Relaxed structures: amorphous Zr66Sr18Al16 oxide

A learned potential made each cell by melting and quenching, and DFT then relaxed it at 0 K.

A cell of the glass, with its volume free (Al6O64Sr7Zr24), relaxed in r2SCAN+rVV10:
101
Lattice="11.1523 0 0 0 11.1523 0 0 0 11.1523" pbc="T T T"
O 10.57 6.236 0.366
O 5.159 8.181 0.405
Al 6.375 4.278 0.53
O 10.004 9.717 0.595
Zr 3.528 9.637 0.693
O 4.684 3.982 0.998
O 6.356 5.992 0.991
O 10.913 0.998 1.312
Zr 4.216 6.382 1.337
O 1.629 10.132 1.263
O 10.121 3.784 1.431
O 2.806 2.612 1.531
O 7.411 3.222 1.502
Sr 6.337 0.855 1.562
Zr 7.16 7.885 1.588
O 7.76 9.925 1.578
O 2.899 7.84 1.709
Zr 0.783 2.776 1.932
Zr 10.345 5.838 2.244
O 4.672 10.373 2.206
Zr 9.669 10.836 2.291
O 8.761 7.214 2.464
Al 4.046 3.324 2.642
O 0.974 4.635 2.879
O 0.353 7.308 2.939
Zr 8.724 3.059 2.991
O 5.649 7.753 3.021
O 3.922 5.211 3.062
Zr 1.445 8.862 3.093
O 8.357 0.926 3.216
O 5.403 2.461 3.353
O 10.794 9.954 3.521
O 10.699 2.322 3.73
O 9.069 4.872 3.787
O 2.879 2.905 4.084
O 3.19 8.296 4.139
Zr 4.739 9.681 4.068
Zr 2.253 4.838 4.48
Zr 5.491 6.562 4.652
O 3.459 11.04 4.72
O 6.383 4.78 4.818
Sr 9.848 7.899 4.753
Al 6.028 3.053 4.879
O 6.403 10.478 4.882
O 7.74 2.567 5.032
O 1.028 8.795 5.245
O 1.073 6.222 5.395
O 7.38 7.131 5.43
Zr 8.017 0.457 5.497
O 3.789 5.876 5.545
Zr 3.224 1.525 5.699
Zr 10.969 2.437 5.712
O 5.069 8.294 5.802
O 8.747 9.692 5.832
Zr 8.285 5.223 5.901
Zr 2.528 7.636 6.001
O 1.466 3.735 6.116
O 4.932 2.641 6.193
O 1.281 1.137 6.279
O 9.953 4.05 6.261
O 9.735 1.022 6.631
Zr 6.855 9.024 6.647
O 9.774 6.495 6.853
Sr 0.201 10.196 6.977
Zr 0.325 5.331 7.225
O 7.257 0.004 7.336
O 7.141 4.837 7.45
O 3.582 0.745 7.622
O 2.37 6.041 7.625
O 2.321 8.763 7.625
Sr 4.593 4.636 7.79
O 7.28 7.811 8.149
O 5.284 9.467 8.273
O 7.904 2.423 8.527
O 0.093 3.832 8.547
Zr 8.829 0.751 8.723
Zr 3.35 10.198 8.676
Sr 1.63 2.1 8.751
Al 7.661 4.079 8.938
Sr 5.549 1.526 8.977
O 0.441 6.258 9.211
O 4.554 6.609 9.152
Sr 9.405 7.358 9.239
O 1.456 10.841 9.236
O 9.692 9.966 9.325
Zr 2.453 6.806 9.466
Zr 5.824 8.035 9.549
O 3.582 3.147 9.556
O 10.495 1.324 9.753
O 8.903 4.934 9.761
O 6.291 3.931 9.986
O 2.902 8.631 10.12
O 7.605 0.201 10.346
Zr 10.748 4.555 10.394
O 4.2 10.967 10.432
O 7.659 8.279 10.711
Zr 0.142 10.909 10.731
Al 8.42 9.874 10.886
O 1.189 3.392 11.092
Al 3.093 3.681 11.146
O 2.891 5.561 11.095

A cell of the glass, with its volume free (Al6O63Sr6Zr24), relaxed in r2SCAN+rVV10:
99
Lattice="10.9176 0 0 0 10.9176 0 0 0 10.9176" pbc="T T T"
Zr 2.092 8.804 0.108
O 9.448 0.972 0.159
Zr 5.385 7.309 0.181
O 8.974 5.533 0.259
Zr 2.928 4.579 0.772
O 3.745 2.756 0.945
O 6.827 8.567 1.013
O 1.054 4.916 1.098
O 0.831 1.115 1.331
Zr 7.654 4.384 1.596
O 6.319 6.146 1.719
O 9.486 7.867 1.667
O 2.691 9.989 1.742
Sr 5.269 10.43 1.722
O 9.382 3.4 1.952
O 3.89 7.223 2.021
O 1.056 7.897 1.962
Zr 10.561 5.925 2.077
Zr 9.737 1.472 2.184
Al 4.356 2.834 2.644
Zr 7.688 7.609 2.608
Al 10.504 8.882 2.742
O 3.58 4.524 2.788
O 8.603 5.728 2.85
O 9.451 10.353 2.802
O 6.083 3.794 2.91
Zr 1.821 0.54 3.081
O 5.311 1.435 3.136
Zr 2.777 8.473 3.306
O 8.006 1.5 3.397
Zr 4.951 5.958 3.412
O 2.962 2.056 3.703
O 0.09 5.383 3.844
O 6.995 9.206 3.781
O 0.948 9.666 3.755
O 0.115 1.631 3.88
O 3.506 10.311 4.079
Al 6.573 2.424 4.174
O 6.718 6.636 4.223
O 9.849 7.948 4.237
O 4.407 7.741 4.463
Sr 1.848 4.116 4.622
Zr 8.131 10.728 4.569
O 1.871 7.479 4.909
Zr 4.334 0.91 5.207
O 6.327 0.697 5.26
O 5.023 2.872 5.253
O 7.628 3.404 5.312
Sr 8.871 5.499 5.301
O 4.093 5.459 5.359
Zr 0.27 8.654 5.534
O 10.052 10.332 5.523
Zr 6.305 8.178 5.588
O 1.648 0.566 5.889
Zr 10.734 1.469 5.913
O 8.725 1.136 6.398
Al 4.465 4.073 6.396
Zr 3.399 7.245 6.395
O 7.579 9.57 6.379
O 0.121 3.35 6.486
O 7.036 6.786 6.746
O 4.741 8.688 6.77
O 2.912 3.481 6.9
Zr 7.453 2.838 7.241
O 3.99 0.439 7.272
O 10.107 8.295 7.335
O 1.833 8.721 7.267
Zr 9.12 10.203 7.544
O 2.07 5.968 7.585
O 5.689 4.105 7.661
Zr 2.125 10.868 7.764
O 4.56 6.325 7.943
O 10.851 0.326 8.052
Zr 1.312 3.831 8.137
O 8 4.768 8.127
Al 6.399 5.832 8.086
O 6.441 1.473 8.304
Zr 0.669 7.286 8.551
Sr 5.633 9.956 8.637
O 1.929 1.811 8.735
O 8.843 2.386 8.693
O 10.685 5.472 8.687
Al 3.351 5.863 9.104
O 8.092 10.21 9.228
Sr 4.37 2.348 9.378
O 6.598 6.923 9.543
Zr 9.249 4.238 9.637
O 2.692 4.277 9.593
O 0.117 3.134 9.828
O 2.324 7.1 9.862
O 1.872 10.485 9.892
Zr 7.613 1.292 10.046
O 0.188 8.418 10.111
Zr 0.438 1.175 10.158
Sr 8.688 8.003 10.315
O 4.381 5.606 10.636
O 4.206 8.864 10.587
O 5.879 0.669 10.707
O 7.488 3.274 10.793

A cell of the glass, with its volume free (Al6O64Sr7Zr24), relaxed in r2SCAN+rVV10:
101
Lattice="11.0429 0 0 0 11.0429 0 0 0 11.0429" pbc="T T T"
O 0.136 6.309 0.333
Zr 6.911 7.646 0.34
O 7.087 10.063 0.445
O 0.104 2.27 0.502
Sr 9.663 4.039 0.483
O 7.231 4.031 0.65
O 9.841 9.239 0.749
O 3.268 3.227 1.002
O 5.442 5.985 0.993
Zr 8.765 0.127 1.072
O 4.564 10.261 1.17
Zr 2.939 9.153 1.702
O 8.375 6.537 1.815
Zr 10.298 7.488 1.775
Zr 3.457 5.153 1.878
Sr 1.439 2.096 2.33
O 6.439 8.229 2.288
Zr 6.764 4.918 2.352
O 3.195 7.199 2.393
O 0.98 8.489 2.386
O 10.218 0.457 2.493
O 2.148 10.768 2.689
O 7.594 0.245 2.828
Zr 5.928 10.228 2.752
O 10.484 3.484 2.999
O 7.045 3.101 3.217
O 4.892 4.465 3.162
O 2.021 4.883 3.255
O 9.494 8.73 3.339
O 4.903 0.861 3.554
O 10.926 6.451 3.556
Zr 0.168 10.115 3.587
Zr 7.829 7.714 3.773
O 4.052 9.47 3.845
Zr 1.908 7.164 4.028
Sr 8.904 2.068 4.148
Zr 5.318 2.725 4.193
O 7.393 5.745 4.188
Zr 0.186 4.59 4.396
O 1.03 0.79 4.498
Zr 3.1 0.234 4.645
O 6.542 9.157 4.594
O 3.362 2.325 4.91
O 1.466 8.905 4.944
O 3.748 6.993 5.208
O 10.232 10.336 5.449
O 9.523 4.535 5.487
O 8.376 7.496 5.735
Zr 4.79 8.699 5.65
O 1.332 6.038 5.777
Al 8.232 5.675 5.863
O 6.158 2.764 5.99
O 0.823 2.996 6.07
Sr 7.93 10.222 6.225
O 4.691 10.722 6.18
Zr 0.107 0.862 6.363
Sr 10.713 7.971 6.553
O 2.29 0.657 6.672
O 9.221 1.497 6.753
Zr 2.725 2.658 6.872
O 3.872 4.441 7
O 6.842 5.431 6.993
Zr 3.043 6.312 7.083
O 6.091 8.323 7.385
O 3.482 8.425 7.359
O 9.239 6.131 7.627
Al 5.214 0.412 7.74
Zr 5.828 3.838 7.652
Sr 10.848 4.475 7.725
O 6.938 0.415 8.041
O 4.424 1.978 8.031
O 8.879 8.993 7.987
O 0.206 0.129 8.229
Zr 7.708 7.178 8.233
O 1.541 6.016 8.411
Zr 8.541 1.477 8.738
Al 4.816 8.385 8.674
Sr 2.267 10.075 8.685
O 1.924 2.865 8.844
O 7.232 3.019 8.909
O 4.199 6.655 8.86
O 4.677 10.314 8.997
O 0.504 8.369 9.071
O 10.045 2.837 9.168
O 6.574 6.275 9.75
Zr 9.894 9.226 9.677
Zr 0.499 1.579 9.831
O 5.061 3.946 9.82
O 9.683 0.191 10.092
O 8.538 7.729 10.138
Zr 1.664 6.892 10.202
Zr 3.596 2.375 10.263
Al 4.894 5.702 10.255
O 5.456 8.549 10.341
O 2.34 0.807 10.449
Al 6.614 2.767 10.619
O 5.387 1.367 10.655
Al 5.481 10.468 10.674
O 2.496 8.636 10.861
O 8.031 1.703 11.019
O 3.128 5.686 10.951

A cell of the glass, with its volume free (Al6O63Sr6Zr24), relaxed in r2SCAN+rVV10:
99
Lattice="10.8847 0 0 0 10.8847 0 0 0 10.8847" pbc="T T T"
O 6.88 2.695 0.042
O 8.159 0.225 0.093
Sr 4.237 3.254 0.104
Zr 9.814 6.654 0.273
Sr 4.258 10.051 0.289
O 0.553 4.767 0.725
Zr 2.047 6.27 1.228
O 10.767 10.114 1.3
O 10.274 2.329 1.46
O 9.012 5.002 1.497
Sr 5.659 6.998 1.568
O 2.578 8.14 1.75
Zr 1.082 0.884 1.911
Sr 7.883 1.662 2.175
O 9.605 7.391 2.226
O 3.015 0.106 2.355
O 1.768 2.787 2.371
O 5.839 0.511 2.453
O 4.508 2.863 2.601
Zr 10.767 3.964 2.562
O 5.021 9.024 2.633
O 6.627 5.046 2.699
O 8.319 10.004 2.907
O 3.791 5.958 2.97
Zr 10.146 9.268 2.988
O 1.166 5.6 3.084
Al 4.361 1.161 3.218
Zr 8.395 5.959 3.346
Zr 3.197 9.004 3.418
O 0.301 0.233 3.672
O 9.06 3.877 3.76
Zr 5.106 4.378 3.791
Zr 6.54 9.885 3.774
O 7.097 7.52 3.897
Al 2.197 2.965 4.094
O 0.884 8.518 4.064
Al 2.508 5.81 4.203
O 3.106 1.607 4.516
O 0.526 3.242 4.533
O 5.042 0.254 4.822
O 7.583 0.803 4.801
O 3.08 4.278 4.851
O 9.559 6.331 4.981
O 4.364 8.044 5.018
O 5.918 2.997 5.053
O 2.667 10.04 5.152
Zr 9.67 3.107 5.618
O 5.715 5.449 5.572
O 9.858 9.38 5.584
Al 6.154 1.397 5.705
O 2.024 6.646 5.664
Zr 0.718 10.623 5.69
Zr 0.092 7.475 5.764
Al 3.532 0.586 5.938
Zr 6.329 7.379 5.912
O 6.944 9.402 5.904
O 10.057 1.149 6.111
O 8.096 4.26 6.274
Zr 8.477 10.718 6.449
Zr 3.313 8.366 6.731
O 1.929 1.02 6.823
O 4.74 1.709 6.948
O 1.264 8.906 6.904
Zr 6.115 3.944 6.966
O 10.561 4.177 7.024
O 7.214 1.675 7.212
Sr 2.108 4.595 7.342
O 7.685 6.876 7.339
O 3.922 10.242 7.366
O 5.067 7.587 7.562
Zr 9.051 5.401 7.725
O 10.576 6.914 7.708
O 4.579 4.672 8.067
Al 4.722 0.58 8.334
O 2.608 7.132 8.38
O 8.485 10.561 8.435
O 0.163 10.471 8.51
O 7.375 4.19 8.657
Zr 1.81 0.778 8.898
Zr 0.892 8.407 8.991
O 1.5 2.969 9.114
Sr 7.199 8.603 9.186
O 5.997 0.036 9.334
Zr 4.386 6.428 9.29
Zr 7.525 1.42 9.382
O 9.503 1.968 9.494
O 3.688 1.231 9.6
O 9.601 4.939 9.749
O 2.254 9.723 9.698
O 9.832 8.58 10.032
Zr 10.862 3.182 10.316
O 5.084 7.962 10.326
Zr 9.924 10.642 10.262
O 5.655 5.242 10.615
O 0.842 1.097 10.726
Zr 7.493 4.645 10.653
O 3.188 5.5 10.747
O 7.847 6.761 10.73
O 0.889 7.173 10.701

A cell of the glass, with its volume free (Al6O66Sr7Zr25), relaxed in r2SCAN+rVV10:
104
Lattice="11.1393 0 0 0 11.1393 0 0 0 11.1393" pbc="T T T"
O 10.02 3.164 0.151
Zr 11.078 5.529 0.187
O 4.538 8.821 0.336
Zr 2.594 3.686 0.44
O 10.032 0.03 0.523
O 7.056 2.456 0.633
Zr 3.149 10.421 0.567
O 5.014 5.917 0.811
Zr 3.207 7.113 0.894
O 4.91 0.584 1.127
O 2.006 5.537 1.087
O 1.505 0.285 1.263
Zr 5.734 3.932 1.297
Zr 6.061 9.739 1.306
O 9.288 6.909 1.422
O 1.303 2.741 1.708
O 2.155 8.723 1.678
Sr 10.829 9.066 1.857
O 10.851 5.03 2.125
Sr 8.633 1.336 2.238
O 3.796 3.944 2.18
O 6.794 8.247 2.322
O 7.038 5.104 2.427
O 4.086 10.101 2.688
Al 1.556 1.121 2.82
O 3.961 7.192 2.861
O 6.769 10.978 2.91
Zr 8.97 5.636 3.014
Zr 5.022 0.776 3.236
O 5.689 2.689 3.223
Zr 5.943 6.711 3.313
O 9.084 3.542 3.432
O 11.126 1.662 3.522
O 9.583 10.414 3.497
Zr 0.042 3.717 3.553
Zr 2.839 8.648 3.671
O 2.99 1.635 3.826
O 1.428 10.711 3.879
O 1.24 7.544 3.994
Zr 3.738 3.73 4.189
O 7.956 6.728 4.275
O 1.817 4.31 4.527
O 5.068 5.213 4.575
Sr 7.661 9.257 4.59
O 10.455 5.291 4.735
Zr 10.594 0.187 4.938
O 5.63 7.808 5.04
Sr 7.103 3.664 5.058
O 4.768 0.154 5.188
Zr 0.982 6.271 5.54
Zr 2.573 11.088 5.606
O 3.096 9.252 5.658
O 4.682 2.941 5.996
O 10.215 1.824 6.204
O 9.128 10.53 6.164
O 10.736 7.625 6.267
O 7.247 1.58 6.387
O 3.032 6.185 6.426
O 0.675 10.544 6.406
Zr 5.248 6.463 6.481
O 6.822 5.364 6.741
Zr 5.476 0.871 6.902
Sr 9.174 5.842 7.227
O 0.637 5.234 7.325
Zr 10.205 9.216 7.275
O 3.149 0.628 7.439
Al 4.417 3.539 7.622
Zr 8.815 1.311 7.659
O 8.471 8.143 7.762
O 5.93 10.398 7.931
Sr 0.426 2.945 7.959
O 2.776 3.287 8.124
O 9.138 3.428 8.237
O 4.595 5.146 8.242
O 1.635 7.58 8.342
O 5.552 7.66 8.251
Sr 3.636 9.265 8.306
Zr 2.348 5.688 8.382
O 5.011 2.136 8.544
O 8.626 10.607 8.635
Al 3.19 1.627 8.98
Zr 7.198 9.078 9.001
O 10.95 9.53 9.133
O 10.451 1.088 9.328
O 7.511 1.811 9.309
Al 0.995 8.408 9.716
Zr 5.477 6.191 9.893
O 3.957 0.33 9.98
O 1.252 4.625 10.03
O 3.433 6.601 10.02
Al 9.709 10.478 10.039
Zr 8.363 3.53 10.096
O 1.89 2.012 10.186
O 9.305 5.724 10.159
O 2.21 9.5 10.241
Zr 5.825 1.292 10.431
O 6.676 4.62 10.389
O 6.972 7.465 10.413
O 8.921 8.937 10.594
O 6.715 10.547 10.697
O 4.438 3.061 10.966
Al 8.644 7.241 10.96
O 0.411 7.426 11.013
Zr 0.154 1.547 11.138

A cell of the glass, with its volume free (Al6O66Sr7Zr25), relaxed in r2SCAN+rVV10:
104
Lattice="11.0995 0 0 0 11.0995 0 0 0 11.0995" pbc="T T T"
O 9.161 4.298 0.185
Zr 10.509 8.827 0.249
O 8.587 7.322 0.357
Zr 1.619 3.332 0.471
O 5.339 6.326 0.475
O 10.729 10.97 0.589
O 2.888 5.003 0.66
Sr 3.462 7.796 0.772
O 5.72 3.596 1.042
O 0.375 4.899 1.048
O 1.505 9.279 1.019
Zr 4.478 2.037 1.258
O 2.764 0.536 1.493
O 7.251 9.555 1.611
O 11.056 2.508 1.657
Al 9.997 4.036 1.775
Al 5.686 5.185 1.755
Al 10.441 0.873 2.019
O 2.912 3.081 2.208
O 10.177 8.239 2.184
O 5.935 1.027 2.276
O 7.169 5.905 2.419
Zr 8.126 7.773 2.425
Al 2.788 4.996 2.529
O 8.847 0.599 2.615
O 2.195 6.729 2.62
O 3.942 9.374 2.788
O 8.731 3.328 2.876
Zr 1.97 10.187 2.94
O 9.955 5.457 2.957
Zr 5.792 10.179 3.013
O 4.51 5.205 3.067
O 0.405 0.345 3.328
Zr 0.358 6.905 3.31
Zr 7.593 1.685 3.623
O 6.398 8.338 3.695
O 1.803 4.612 4.043
Zr 8.212 5.005 4.018
O 1.052 8.765 4.026
Sr 1.703 2.226 4.227
O 6.646 3.483 4.301
O 8.689 7.23 4.31
O 6.506 0.094 4.547
O 2.849 11.025 4.675
Zr 4.994 4.53 5.021
Sr 3.4 8.135 4.972
O 0.364 6.446 5.291
O 8.835 1.586 5.383
O 6.624 5.82 5.406
Sr 10.342 10.472 5.508
O 3.925 2.862 5.582
Zr 6.952 7.92 5.593
O 3.587 5.921 5.659
O 9.044 4.754 5.918
Zr 1.839 5.128 6.053
O 7.979 9.542 6.221
O 0.396 3.642 6.51
O 5.248 8.237 6.609
O 0.928 1.035 6.661
Zr 9.537 2.877 6.727
Zr 2.718 11.089 6.654
Sr 6.785 0.765 6.913
Zr 10.175 6.423 6.886
O 8.231 7.048 7.049
O 2.096 9.221 6.979
O 5.333 4.446 7.126
O 4.606 10.721 7.303
Al 4.191 3.014 7.353
Zr 7.245 5.121 7.453
O 10.424 8.339 7.584
O 7.789 3.192 7.657
O 2.741 4.053 7.722
O 1.061 6.323 7.715
O 9.388 10.951 7.875
O 3.037 1.591 8.028
Zr 8.506 9.087 8.111
Zr 1.232 2.609 8.202
O 5.34 2.256 8.489
O 10.252 2.294 8.523
O 9.541 5.306 8.493
Zr 1.36 8.161 8.545
Zr 4.965 9.127 8.529
O 6.769 7.952 8.692
O 6.762 10.405 8.832
O 3.308 7.797 9.208
Al 4.262 1.216 9.432
O 6.656 5.387 9.376
Zr 10.083 0.507 9.635
Sr 3.942 5.22 9.578
O 0.586 9.833 9.61
O 0.964 4.092 9.728
O 3.5 10.644 9.698
O 0.948 1.463 10.07
Sr 7.261 3.087 10.217
O 8.975 9.587 10.158
Zr 10.546 5.329 10.274
O 0.219 7.284 10.296
Zr 6.819 7.127 10.492
O 8.393 1.022 10.563
O 3.376 2.379 10.593
O 5.627 8.904 10.681
O 5.494 0.92 10.797
Zr 7.004 10.624 10.836
Zr 1.91 10.945 10.875
